Relaxed structures from a DFT study of these cases:
- a 2-atom Ag cluster on W(110)
- a single Ag adatom on W(110)
- a 3-atom Ag cluster on W(110)
- a 4-atom Ag cluster on W(110)
- a 5-atom Ag cluster on W(110)
- a 6-atom Ag cluster on W(110)

They can include metastable forms and reference structures, such as a clean host or a free molecule. Learned potentials proposed many of the starting structures, and made any amorphous part.

A slab (Ag4W96), relaxed in r2SCAN+rVV10 with the first 48 atoms held:
100
Lattice="10.9521 -7.7443 0 7.3014 10.3257 0 0 0 25.2" pbc="T T F"
W 7.301 -5.163 2
W 10.039 -5.163 2
W 3.651 -2.581 2
W 6.389 -2.581 2
W 9.127 -2.581 2
W 11.865 -2.581 2
W 0 0 2
W 2.738 0 2
W 5.476 0 2
W 8.214 0 2
W 10.952 0 2
W 13.69 0 2
W 1.825 2.581 2
W 4.563 2.581 2
W 7.301 2.581 2
W 10.039 2.581 2
W 12.778 2.581 2
W 15.516 2.581 2
W 3.651 5.163 2
W 6.389 5.163 2
W 9.127 5.163 2
W 11.865 5.163 2
W 5.476 7.744 2
W 8.214 7.744 2
W 9.127 -6.454 4.236
W 5.476 -3.872 4.236
W 8.214 -3.872 4.236
W 10.952 -3.872 4.236
W 1.825 -1.291 4.236
W 4.563 -1.291 4.236
W 7.301 -1.291 4.236
W 10.039 -1.291 4.236
W 12.778 -1.291 4.236
W 0.913 1.291 4.236
W 3.651 1.291 4.236
W 6.389 1.291 4.236
W 9.127 1.291 4.236
W 11.865 1.291 4.236
W 14.603 1.291 4.236
W 2.738 3.872 4.236
W 5.476 3.872 4.236
W 8.214 3.872 4.236
W 10.952 3.872 4.236
W 13.69 3.872 4.236
W 4.563 6.454 4.236
W 7.301 6.454 4.236
W 10.039 6.454 4.236
W 6.389 9.035 4.236
W 7.296 -5.159 6.484
W 10.045 -5.155 6.471
W 3.654 -2.584 6.486
W 6.391 -2.583 6.486
W 9.134 -2.573 6.471
W 11.872 -2.574 6.461
W 0.001 -0.001 6.482
W 2.734 0 6.487
W 5.474 -0.003 6.481
W 8.211 0.004 6.478
W 10.949 0.002 6.473
W 13.686 -0.009 6.461
W 1.827 2.583 6.485
W 4.564 2.578 6.48
W 7.299 2.583 6.478
W 10.035 2.583 6.478
W 12.772 2.572 6.471
W 15.51 2.573 6.471
W 3.656 5.159 6.475
W 6.392 5.163 6.48
W 9.129 5.166 6.48
W 11.867 5.161 6.485
W 5.476 7.742 6.485
W 8.213 7.748 6.487
W 9.132 -6.457 8.624
W 10.975 -3.844 8.647
W 1.819 -1.286 8.649
W 4.569 -1.298 8.645
W 7.299 -1.285 8.645
W 10.042 -1.292 8.633
W 12.776 -1.289 8.619
W 3.648 1.291 8.646
W 6.388 1.293 8.645
W 9.117 1.297 8.641
W 11.866 1.289 8.633
W 14.584 1.261 8.647
W 2.744 3.867 8.642
W 5.484 3.867 8.645
W 8.211 3.872 8.645
W 10.946 3.873 8.645
W 4.57 6.45 8.643
W 7.3 6.456 8.646
W 10.047 6.451 8.645
W 11.868 -6.442 8.675
W 5.49 -3.882 8.688
W 8.24 -3.829 8.656
W 17.331 1.284 8.675
W 13.658 3.833 8.656
Ag 10.081 -5.259 10.888
Ag 7.135 -5.047 10.891
Ag 15.63 2.569 10.888
Ag 15.853 4.276 12.995

A slab (Ag4W96), relaxed in RPBE with the first 48 atoms held:
100
Lattice="11.0765 -7.8323 0 7.3843 10.443 0 0 0 25.4863" pbc="T T F"
W 7.384 -5.222 2.023
W 10.153 -5.222 2.023
W 3.692 -2.61 2.023
W 6.462 -2.61 2.023
W 9.231 -2.61 2.023
W 12 -2.61 2.023
W 0 0 2.023
W 2.769 0 2.023
W 5.538 0 2.023
W 8.307 0 2.023
W 11.076 0 2.023
W 13.846 0 2.023
W 1.846 2.61 2.023
W 4.615 2.61 2.023
W 7.384 2.61 2.023
W 10.153 2.61 2.023
W 12.923 2.61 2.023
W 15.692 2.61 2.023
W 3.693 5.222 2.023
W 6.462 5.222 2.023
W 9.231 5.222 2.023
W 12 5.222 2.023
W 5.538 7.832 2.023
W 8.307 7.832 2.023
W 9.231 -6.527 4.284
W 5.538 -3.916 4.284
W 8.307 -3.916 4.284
W 11.076 -3.916 4.284
W 1.846 -1.306 4.284
W 4.615 -1.306 4.284
W 7.384 -1.306 4.284
W 10.153 -1.306 4.284
W 12.923 -1.306 4.284
W 0.923 1.306 4.284
W 3.692 1.306 4.284
W 6.462 1.306 4.284
W 9.231 1.306 4.284
W 12 1.306 4.284
W 14.769 1.306 4.284
W 2.769 3.916 4.284
W 5.538 3.916 4.284
W 8.307 3.916 4.284
W 11.076 3.916 4.284
W 13.846 3.916 4.284
W 4.615 6.527 4.284
W 7.384 6.527 4.284
W 10.153 6.527 4.284
W 6.462 9.138 4.284
W 3.695 -2.604 6.544
W 6.47 -2.605 6.535
W 9.236 -2.613 6.549
W 2.764 0.003 6.549
W 5.529 -0.006 6.535
W 8.305 -0.006 6.545
W 7.378 2.602 6.546
W 10.148 2.602 6.548
W 9.236 5.23 6.547
W 12.006 5.229 6.546
W 7.39 -5.222 6.553
W 10.155 -5.224 6.551
W 12.921 -5.219 6.551
W 12.003 -2.609 6.552
W 11.072 0.001 6.558
W 13.844 0.003 6.559
W 4.61 2.611 6.553
W 12.922 2.612 6.557
W 15.687 2.611 6.556
W 18.458 2.61 6.552
W 3.697 5.221 6.556
W 6.462 5.221 6.557
W 5.54 7.829 6.559
W 8.311 7.831 6.559
W 9.232 -6.527 8.738
W 11.994 -6.525 8.734
W 5.566 -3.886 8.725
W 8.32 -3.917 8.732
W 11.081 -3.918 8.734
W 13.844 -3.915 8.738
W 1.842 -1.301 8.736
W 4.614 -1.303 8.719
W 7.385 -1.308 8.72
W 10.158 -1.309 8.736
W 12.922 -1.303 8.738
W 3.679 1.307 8.732
W 6.432 1.276 8.724
W 14.764 1.31 8.739
W 8.288 3.913 8.738
W 11.093 3.922 8.743
W 4.62 6.522 8.74
W 6.462 9.135 8.738
W 9.208 1.269 8.763
W 11.999 1.296 8.765
W 5.524 3.911 8.76
W 13.86 3.921 8.761
W 7.386 6.535 8.767
W 10.176 6.564 8.759
Ag 7.39 2.642 11.047
Ag 10.396 2.528 11.073
Ag 12.046 5.152 11.051
Ag 9.036 5.273 11.068

A slab (Ag4W96), relaxed in PBEsol with the first 48 atoms held:
100
Lattice="10.9275 -7.7269 0 7.285 10.3025 0 0 0 25.1433" pbc="T T F"
W 7.285 -5.151 1.995
W 10.017 -5.151 1.995
W 3.643 -2.575 1.995
W 6.375 -2.575 1.995
W 9.106 -2.575 1.995
W 11.838 -2.575 1.995
W 0 0 1.995
W 2.732 0 1.995
W 5.464 0 1.995
W 8.195 0 1.995
W 10.927 0 1.995
W 13.659 0 1.995
W 1.821 2.575 1.995
W 4.553 2.575 1.995
W 7.285 2.575 1.995
W 10.017 2.575 1.995
W 12.749 2.575 1.995
W 15.481 2.575 1.995
W 3.643 5.151 1.995
W 6.375 5.151 1.995
W 9.106 5.151 1.995
W 11.838 5.151 1.995
W 5.464 7.727 1.995
W 8.195 7.727 1.995
W 9.106 -6.439 4.227
W 5.464 -3.863 4.227
W 8.195 -3.863 4.227
W 10.927 -3.863 4.227
W 1.821 -1.288 4.227
W 4.553 -1.288 4.227
W 7.285 -1.288 4.227
W 10.017 -1.288 4.227
W 12.749 -1.288 4.227
W 0.911 1.288 4.227
W 3.643 1.288 4.227
W 6.375 1.288 4.227
W 9.106 1.288 4.227
W 11.838 1.288 4.227
W 14.57 1.288 4.227
W 2.732 3.863 4.227
W 5.464 3.863 4.227
W 8.195 3.863 4.227
W 10.927 3.863 4.227
W 13.659 3.863 4.227
W 4.553 6.439 4.227
W 7.285 6.44 4.227
W 10.017 6.44 4.227
W 6.375 9.015 4.227
W 6.383 -2.57 6.444
W 5.455 -0.006 6.444
W 10.011 2.563 6.45
W 9.112 5.164 6.449
W 7.29 -5.152 6.463
W 10.018 -5.154 6.459
W 12.747 -5.149 6.459
W 3.646 -2.568 6.453
W 9.112 -2.578 6.458
W 11.842 -2.574 6.46
W 2.726 0.003 6.458
W 8.192 -0.007 6.454
W 10.924 0 6.467
W 13.658 0.003 6.468
W 4.548 2.576 6.463
W 7.277 2.565 6.451
W 12.749 2.576 6.464
W 15.476 2.576 6.465
W 18.209 2.574 6.46
W 3.647 5.151 6.465
W 6.374 5.152 6.464
W 11.846 5.162 6.451
W 5.466 7.724 6.468
W 8.199 7.727 6.468
W 11.831 -6.436 8.617
W 8.209 -3.865 8.615
W 10.933 -3.866 8.616
W 5.495 -3.831 8.611
W 1.816 -1.283 8.619
W 4.552 -1.284 8.602
W 7.286 -1.291 8.603
W 10.022 -1.292 8.619
W 12.749 -1.284 8.62
W 9.081 1.247 8.648
W 3.628 1.29 8.615
W 6.342 1.256 8.611
W 14.564 1.293 8.623
W 2.732 3.865 8.62
W 5.454 3.856 8.647
W 8.178 3.862 8.595
W 10.94 3.867 8.599
W 13.669 3.87 8.647
W 16.391 3.862 8.62
W 4.56 6.434 8.623
W 10.043 6.48 8.645
W 6.374 9.011 8.621
W 11.832 1.281 8.652
W 7.292 6.445 8.654
Ag 7.353 2.617 10.825
Ag 11.82 5.073 10.827
Ag 10.226 2.548 10.857
Ag 8.942 5.149 10.852

A slab (Ag4W96), relaxed in RPBE with the first 48 atoms held:
100
Lattice="11.0765 -7.8323 0 7.3843 10.443 0 0 0 25.4863" pbc="T T F"
W 7.384 -5.222 2.023
W 10.153 -5.222 2.023
W 3.692 -2.61 2.023
W 6.462 -2.61 2.023
W 9.231 -2.61 2.023
W 12 -2.61 2.023
W 0 0 2.023
W 2.769 0 2.023
W 5.538 0 2.023
W 8.307 0 2.023
W 11.076 0 2.023
W 13.846 0 2.023
W 1.846 2.61 2.023
W 4.615 2.61 2.023
W 7.384 2.61 2.023
W 10.153 2.61 2.023
W 12.923 2.61 2.023
W 15.692 2.61 2.023
W 3.693 5.222 2.023
W 6.462 5.222 2.023
W 9.231 5.222 2.023
W 12 5.222 2.023
W 5.538 7.832 2.023
W 8.307 7.832 2.023
W 9.231 -6.527 4.284
W 5.538 -3.916 4.284
W 8.307 -3.916 4.284
W 11.076 -3.916 4.284
W 1.846 -1.306 4.284
W 4.615 -1.306 4.284
W 7.384 -1.306 4.284
W 10.153 -1.306 4.284
W 12.923 -1.306 4.284
W 0.923 1.306 4.284
W 3.692 1.306 4.284
W 6.462 1.306 4.284
W 9.231 1.306 4.284
W 12 1.306 4.284
W 14.769 1.306 4.284
W 2.769 3.916 4.284
W 5.538 3.916 4.284
W 8.307 3.916 4.284
W 11.076 3.916 4.284
W 13.846 3.916 4.284
W 4.615 6.527 4.284
W 7.384 6.527 4.284
W 10.153 6.527 4.284
W 6.462 9.138 4.284
W 10.158 -5.214 6.546
W 9.238 -2.604 6.544
W 12.007 -2.604 6.535
W 11.074 0.002 6.546
W 13.842 -0.009 6.535
W 12.918 2.601 6.544
W 15.686 2.604 6.546
W 3.697 5.218 6.548
W 11.075 -7.831 6.557
W 7.38 -5.219 6.558
W 3.696 -2.614 6.56
W 6.465 -2.613 6.559
W 2.764 0.001 6.559
W 5.537 -0.003 6.553
W 8.306 0.004 6.551
W 1.847 2.612 6.558
W 4.616 2.608 6.552
W 7.382 2.612 6.552
W 10.149 2.611 6.551
W 6.464 5.222 6.552
W 9.233 5.224 6.553
W 12.003 5.219 6.559
W 5.537 7.831 6.558
W 8.305 7.837 6.559
W 9.235 -6.53 8.729
W 11.097 -3.892 8.741
W 1.84 -1.301 8.739
W 4.621 -1.312 8.736
W 7.384 -1.3 8.736
W 10.155 -1.307 8.725
W 12.922 -1.305 8.712
W 3.688 1.306 8.736
W 6.459 1.307 8.735
W 9.222 1.311 8.731
W 12.001 1.304 8.725
W 14.752 1.279 8.741
W 2.773 3.912 8.734
W 5.544 3.912 8.735
W 8.305 3.917 8.735
W 11.071 3.915 8.736
W 4.621 6.525 8.734
W 7.383 6.531 8.736
W 10.161 6.524 8.736
W 12.004 -6.517 8.768
W 5.55 -3.924 8.782
W 8.33 -3.876 8.752
W 17.53 1.297 8.768
W 13.816 3.881 8.752
Ag 10.209 -5.312 11.063
Ag 7.18 -5.078 11.066
Ag 15.803 2.586 11.064
Ag 8.631 -6.104 13.264

A slab (Ag4W96), relaxed in PBEsol with the first 48 atoms held:
100
Lattice="10.9275 -7.7269 0 7.285 10.3025 0 0 0 25.1433" pbc="T T F"
W 7.285 -5.151 1.995
W 10.017 -5.151 1.995
W 3.643 -2.575 1.995
W 6.375 -2.575 1.995
W 9.106 -2.575 1.995
W 11.838 -2.575 1.995
W 0 0 1.995
W 2.732 0 1.995
W 5.464 0 1.995
W 8.195 0 1.995
W 10.927 0 1.995
W 13.659 0 1.995
W 1.821 2.575 1.995
W 4.553 2.575 1.995
W 7.285 2.575 1.995
W 10.017 2.575 1.995
W 12.749 2.575 1.995
W 15.481 2.575 1.995
W 3.643 5.151 1.995
W 6.375 5.151 1.995
W 9.106 5.151 1.995
W 11.838 5.151 1.995
W 5.464 7.727 1.995
W 8.195 7.727 1.995
W 9.106 -6.439 4.227
W 5.464 -3.863 4.227
W 8.195 -3.863 4.227
W 10.927 -3.863 4.227
W 1.821 -1.288 4.227
W 4.553 -1.288 4.227
W 7.285 -1.288 4.227
W 10.017 -1.288 4.227
W 12.749 -1.288 4.227
W 0.911 1.288 4.227
W 3.643 1.288 4.227
W 6.375 1.288 4.227
W 9.106 1.288 4.227
W 11.838 1.288 4.227
W 14.57 1.288 4.227
W 2.732 3.863 4.227
W 5.464 3.863 4.227
W 8.195 3.863 4.227
W 10.927 3.863 4.227
W 13.659 3.863 4.227
W 4.553 6.439 4.227
W 7.285 6.44 4.227
W 10.017 6.44 4.227
W 6.375 9.015 4.227
W 10.023 -5.141 6.449
W 11.846 -2.568 6.442
W 13.655 -0.01 6.442
W 15.473 2.566 6.449
W 7.28 -5.148 6.465
W 3.646 -2.578 6.47
W 6.379 -2.578 6.467
W 9.115 -2.568 6.452
W 0 0 6.465
W 2.726 0.001 6.468
W 5.462 -0.003 6.462
W 8.194 0.003 6.459
W 10.924 0.002 6.455
W 1.822 2.578 6.466
W 4.554 2.574 6.46
W 7.283 2.577 6.46
W 10.013 2.576 6.459
W 12.745 2.565 6.452
W 3.648 5.148 6.456
W 11.842 5.148 6.467
W 6.376 5.152 6.46
W 9.109 5.154 6.462
W 5.462 7.726 6.466
W 8.192 7.732 6.468
W 9.111 -6.442 8.582
W 8.227 -3.82 8.636
W 10.954 -3.836 8.625
W 1.812 -1.281 8.623
W 4.558 -1.296 8.618
W 7.287 -1.284 8.618
W 10.017 -1.285 8.608
W 12.75 -1.289 8.592
W 3.634 1.287 8.616
W 6.372 1.288 8.615
W 9.099 1.293 8.614
W 11.835 1.286 8.608
W 14.553 1.254 8.625
W 13.629 3.82 8.637
W 2.738 3.86 8.616
W 5.469 3.86 8.615
W 8.195 3.866 8.615
W 10.925 3.861 8.618
W 4.559 6.435 8.616
W 7.283 6.447 8.616
W 10.027 6.438 8.618
W 11.838 -6.425 8.656
W 5.479 -3.874 8.667
W 17.288 1.283 8.657
Ag 9.98 -5.206 10.833
Ag 7.06 -4.991 10.847
Ag 15.516 2.63 10.832
Ag 8.472 -5.99 12.94

A slab (Ag5W96), relaxed in r2SCAN+rVV10 with the first 48 atoms held:
101
Lattice="10.9521 -7.7443 0 7.3014 10.3257 0 0 0 25.2" pbc="T T F"
W 7.301 -5.163 2
W 10.039 -5.163 2
W 3.651 -2.581 2
W 6.389 -2.581 2
W 9.127 -2.581 2
W 11.865 -2.581 2
W 0 0 2
W 2.738 0 2
W 5.476 0 2
W 8.214 0 2
W 10.952 0 2
W 13.69 0 2
W 1.825 2.581 2
W 4.563 2.581 2
W 7.301 2.581 2
W 10.039 2.581 2
W 12.778 2.581 2
W 15.516 2.581 2
W 3.651 5.163 2
W 6.389 5.163 2
W 9.127 5.163 2
W 11.865 5.163 2
W 5.476 7.744 2
W 8.214 7.744 2
W 9.127 -6.454 4.236
W 5.476 -3.872 4.236
W 8.214 -3.872 4.236
W 10.952 -3.872 4.236
W 1.825 -1.291 4.236
W 4.563 -1.291 4.236
W 7.301 -1.291 4.236
W 10.039 -1.291 4.236
W 12.778 -1.291 4.236
W 0.913 1.291 4.236
W 3.651 1.291 4.236
W 6.389 1.291 4.236
W 9.127 1.291 4.236
W 11.865 1.291 4.236
W 14.603 1.291 4.236
W 2.738 3.872 4.236
W 5.476 3.872 4.236
W 8.214 3.872 4.236
W 10.952 3.872 4.236
W 13.69 3.872 4.236
W 4.563 6.454 4.236
W 7.301 6.454 4.236
W 10.039 6.454 4.236
W 6.389 9.035 4.236
W 10.047 -5.156 6.474
W 12.78 -5.155 6.476
W 3.651 -2.581 6.489
W 6.388 -2.581 6.484
W 9.131 -2.572 6.471
W 11.869 -2.576 6.474
W 0.002 -0.001 6.486
W 2.737 0.003 6.487
W 5.477 -0.004 6.483
W 8.211 0.005 6.481
W 10.953 0.01 6.465
W 13.686 -0.007 6.467
W 4.567 2.58 6.478
W 7.301 2.581 6.478
W 10.035 2.585 6.477
W 12.772 2.578 6.474
W 15.511 2.574 6.475
W 3.655 5.159 6.476
W 6.39 5.158 6.478
W 9.127 5.167 6.479
W 11.865 5.16 6.487
W 14.597 5.153 6.472
W 5.473 7.735 6.472
W 8.212 7.745 6.484
W 8.213 -3.857 8.636
W 12.781 -1.289 8.633
W 10.055 -1.249 8.635
W 3.652 1.288 8.647
W 6.388 1.287 8.646
W 9.119 1.301 8.642
W 11.858 1.294 8.632
W 14.576 1.252 8.637
W 2.743 3.869 8.64
W 5.481 3.868 8.641
W 8.213 3.876 8.643
W 10.95 3.876 8.646
W 16.427 3.862 8.641
W 4.569 6.442 8.636
W 7.305 6.451 8.646
W 10.981 -3.83 8.667
W 4.564 -1.295 8.653
W 7.302 -1.281 8.67
W 0.938 1.328 8.679
W 13.661 3.834 8.674
W 12.774 6.447 8.678
W 10.042 6.46 8.651
W 6.365 8.99 8.667
W 9.125 9.034 8.678
Ag 10.094 -5.296 10.939
Ag 7.205 -4.994 10.907
Ag 9.075 -2.619 10.879
Ag 15.58 2.631 10.902
Ag 7.534 10.14 10.89

A slab (Ag5W96), relaxed in r2SCAN+rVV10 with the first 48 atoms held:
101
Lattice="10.9521 -7.7443 0 7.3014 10.3257 0 0 0 25.2" pbc="T T F"
W 7.301 -5.163 2
W 10.039 -5.163 2
W 3.651 -2.581 2
W 6.389 -2.581 2
W 9.127 -2.581 2
W 11.865 -2.581 2
W 0 0 2
W 2.738 0 2
W 5.476 0 2
W 8.214 0 2
W 10.952 0 2
W 13.69 0 2
W 1.825 2.581 2
W 4.563 2.581 2
W 7.301 2.581 2
W 10.039 2.581 2
W 12.778 2.581 2
W 15.516 2.581 2
W 3.651 5.163 2
W 6.389 5.163 2
W 9.127 5.163 2
W 11.865 5.163 2
W 5.476 7.744 2
W 8.214 7.744 2
W 9.127 -6.454 4.236
W 5.476 -3.872 4.236
W 8.214 -3.872 4.236
W 10.952 -3.872 4.236
W 1.825 -1.291 4.236
W 4.563 -1.291 4.236
W 7.301 -1.291 4.236
W 10.039 -1.291 4.236
W 12.778 -1.291 4.236
W 0.913 1.291 4.236
W 3.651 1.291 4.236
W 6.389 1.291 4.236
W 9.127 1.291 4.236
W 11.865 1.291 4.236
W 14.603 1.291 4.236
W 2.738 3.872 4.236
W 5.476 3.872 4.236
W 8.214 3.872 4.236
W 10.952 3.872 4.236
W 13.69 3.872 4.236
W 4.563 6.454 4.236
W 7.301 6.454 4.236
W 10.039 6.454 4.236
W 6.389 9.035 4.236
W 7.304 -5.152 6.473
W 10.047 -5.156 6.473
W 3.652 -2.583 6.483
W 6.391 -2.579 6.484
W 9.128 -2.575 6.474
W 11.869 -2.584 6.455
W 0.003 0 6.482
W 2.736 0 6.484
W 5.474 0 6.48
W 8.211 0.002 6.478
W 10.947 -0.003 6.474
W 13.686 -0.009 6.473
W 1.831 2.578 6.48
W 4.566 2.58 6.479
W 7.301 2.583 6.48
W 10.038 2.578 6.484
W 12.768 2.575 6.473
W 15.517 2.58 6.451
W 3.656 5.159 6.48
W 6.388 5.165 6.484
W 9.129 5.162 6.483
W 11.863 5.164 6.478
W 5.477 7.741 6.482
W 8.213 7.745 6.486
W 9.143 -6.461 8.629
W 10.98 -3.847 8.633
W 4.562 -1.292 8.646
W 7.296 -1.284 8.646
W 10.036 -1.288 8.633
W 12.763 -1.326 8.633
W 3.654 1.288 8.648
W 6.386 1.293 8.643
W 9.119 1.293 8.646
W 14.615 1.278 8.629
W 2.751 3.863 8.643
W 5.479 3.87 8.648
W 8.215 3.874 8.646
W 13.681 3.879 8.633
W 10.045 6.45 8.645
W 5.474 -3.861 8.671
W 8.232 -3.836 8.672
W 1.822 -1.289 8.651
W 0.921 1.292 8.669
W 11.837 1.262 8.672
W 10.942 3.87 8.671
W 4.565 6.445 8.669
W 7.298 6.457 8.651
W 6.394 9.031 8.672
Ag 9.907 -5.181 10.873
Ag 13.664 0.13 10.873
Ag 15.509 2.587 10.917
Ag 12.61 2.811 10.918
Ag 14.33 5.244 10.918

A slab (Ag5W96), relaxed in r2SCAN+rVV10 with the first 48 atoms held:
101
Lattice="10.9521 -7.7443 0 7.3014 10.3257 0 0 0 25.2" pbc="T T F"
W 7.301 -5.163 2
W 10.039 -5.163 2
W 3.651 -2.581 2
W 6.389 -2.581 2
W 9.127 -2.581 2
W 11.865 -2.581 2
W 0 0 2
W 2.738 0 2
W 5.476 0 2
W 8.214 0 2
W 10.952 0 2
W 13.69 0 2
W 1.825 2.581 2
W 4.563 2.581 2
W 7.301 2.581 2
W 10.039 2.581 2
W 12.778 2.581 2
W 15.516 2.581 2
W 3.651 5.163 2
W 6.389 5.163 2
W 9.127 5.163 2
W 11.865 5.163 2
W 5.476 7.744 2
W 8.214 7.744 2
W 9.127 -6.454 4.236
W 5.476 -3.872 4.236
W 8.214 -3.872 4.236
W 10.952 -3.872 4.236
W 1.825 -1.291 4.236
W 4.563 -1.291 4.236
W 7.301 -1.291 4.236
W 10.039 -1.291 4.236
W 12.778 -1.291 4.236
W 0.913 1.291 4.236
W 3.651 1.291 4.236
W 6.389 1.291 4.236
W 9.127 1.291 4.236
W 11.865 1.291 4.236
W 14.603 1.291 4.236
W 2.738 3.872 4.236
W 5.476 3.872 4.236
W 8.214 3.872 4.236
W 10.952 3.872 4.236
W 13.69 3.872 4.236
W 4.563 6.454 4.236
W 7.301 6.454 4.236
W 10.039 6.454 4.236
W 6.389 9.035 4.236
W 7.305 -5.164 6.492
W 10.038 -5.162 6.491
W 3.648 -2.578 6.492
W 6.389 -2.582 6.497
W 9.129 -2.585 6.492
W 11.869 -2.573 6.471
W 2.739 -0.001 6.491
W 5.472 0.001 6.491
W 8.21 -0.005 6.482
W 10.949 0.004 6.476
W 13.683 0.005 6.471
W 1.828 2.585 6.48
W 4.57 2.588 6.471
W 7.306 2.58 6.477
W 10.039 2.581 6.478
W 12.772 2.583 6.477
W 15.508 2.575 6.471
W 3.657 5.173 6.453
W 6.396 5.158 6.471
W 9.13 5.159 6.477
W 11.868 5.168 6.482
W 5.469 7.735 6.453
W 8.21 7.736 6.471
W 7.299 10.323 6.48
W 10.037 -1.289 8.646
W 12.772 -1.286 8.635
W 6.39 1.289 8.646
W 9.126 1.289 8.644
W 11.856 1.297 8.64
W 14.596 1.294 8.635
W 2.772 3.921 8.626
W 5.483 3.869 8.635
W 8.223 3.866 8.64
W 10.953 3.874 8.644
W 13.688 3.874 8.646
W 7.307 6.449 8.635
W 4.563 6.454 8.611
W 10.042 6.453 8.646
W 6.354 8.986 8.627
W 11.863 -6.452 8.652
W 5.482 -3.864 8.653
W 8.235 -3.887 8.699
W 10.98 -3.827 8.673
W 4.542 -1.276 8.699
W 7.296 -1.298 8.653
W 3.682 1.333 8.673
W 16.396 3.831 8.673
W 9.098 8.991 8.674
Ag 9.999 -5.134 10.942
Ag 2.808 -0.049 10.942
Ag 1.914 2.675 10.868
Ag 7.244 10.212 10.869
Ag 0.929 1.28 12.921

A slab (Ag5W96), relaxed in r2SCAN+rVV10 with the first 48 atoms held:
101
Lattice="10.9521 -7.7443 0 7.3014 10.3257 0 0 0 25.2" pbc="T T F"
W 7.301 -5.163 2
W 10.039 -5.163 2
W 3.651 -2.581 2
W 6.389 -2.581 2
W 9.127 -2.581 2
W 11.865 -2.581 2
W 0 0 2
W 2.738 0 2
W 5.476 0 2
W 8.214 0 2
W 10.952 0 2
W 13.69 0 2
W 1.825 2.581 2
W 4.563 2.581 2
W 7.301 2.581 2
W 10.039 2.581 2
W 12.778 2.581 2
W 15.516 2.581 2
W 3.651 5.163 2
W 6.389 5.163 2
W 9.127 5.163 2
W 11.865 5.163 2
W 5.476 7.744 2
W 8.214 7.744 2
W 9.127 -6.454 4.236
W 5.476 -3.872 4.236
W 8.214 -3.872 4.236
W 10.952 -3.872 4.236
W 1.825 -1.291 4.236
W 4.563 -1.291 4.236
W 7.301 -1.291 4.236
W 10.039 -1.291 4.236
W 12.778 -1.291 4.236
W 0.913 1.291 4.236
W 3.651 1.291 4.236
W 6.389 1.291 4.236
W 9.127 1.291 4.236
W 11.865 1.291 4.236
W 14.603 1.291 4.236
W 2.738 3.872 4.236
W 5.476 3.872 4.236
W 8.214 3.872 4.236
W 10.952 3.872 4.236
W 13.69 3.872 4.236
W 4.563 6.454 4.236
W 7.301 6.454 4.236
W 10.039 6.454 4.236
W 6.389 9.035 4.236
W 10.946 -7.74 6.472
W 7.301 -5.163 6.477
W 10.034 -5.161 6.476
W 12.77 -5.17 6.471
W 3.657 -2.586 6.472
W 6.392 -2.586 6.477
W 9.13 -2.576 6.481
W 11.869 -2.582 6.49
W 14.601 -2.58 6.488
W 2.732 -0.01 6.453
W 5.472 -0.009 6.47
W 8.212 0.004 6.491
W 10.952 0 6.495
W 13.692 -0.003 6.49
W 16.432 0.009 6.471
W 4.561 2.578 6.477
W 7.304 2.58 6.488
W 10.035 2.582 6.491
W 12.774 2.577 6.481
W 15.512 2.586 6.476
W 6.391 5.166 6.477
W 9.133 5.17 6.47
W 11.87 5.161 6.477
W 8.221 7.754 6.453
W 9.116 -6.446 8.639
W 11.859 -6.449 8.634
W 5.487 -3.88 8.639
W 8.214 -3.872 8.645
W 10.95 -3.87 8.646
W 1.826 -1.291 8.613
W 4.567 -1.294 8.635
W 7.304 -1.293 8.646
W 10.044 -1.283 8.649
W 3.619 1.244 8.627
W 11.859 1.284 8.649
W 14.6 1.292 8.646
W 17.335 1.295 8.634
W 5.477 3.872 8.643
W 10.955 3.871 8.646
W 13.69 3.872 8.645
W 7.335 6.499 8.627
W 10.044 6.451 8.634
W 13.661 -3.911 8.675
W 12.8 -1.306 8.698
W 15.543 -1.25 8.675
W 6.361 1.248 8.673
W 9.104 1.307 8.698
W 8.245 3.912 8.673
Ag 14.525 -2.526 10.947
Ag 4.477 2.507 10.867
Ag 7.354 2.544 10.944
Ag 6.431 5.269 10.868
Ag 5.569 3.807 12.927
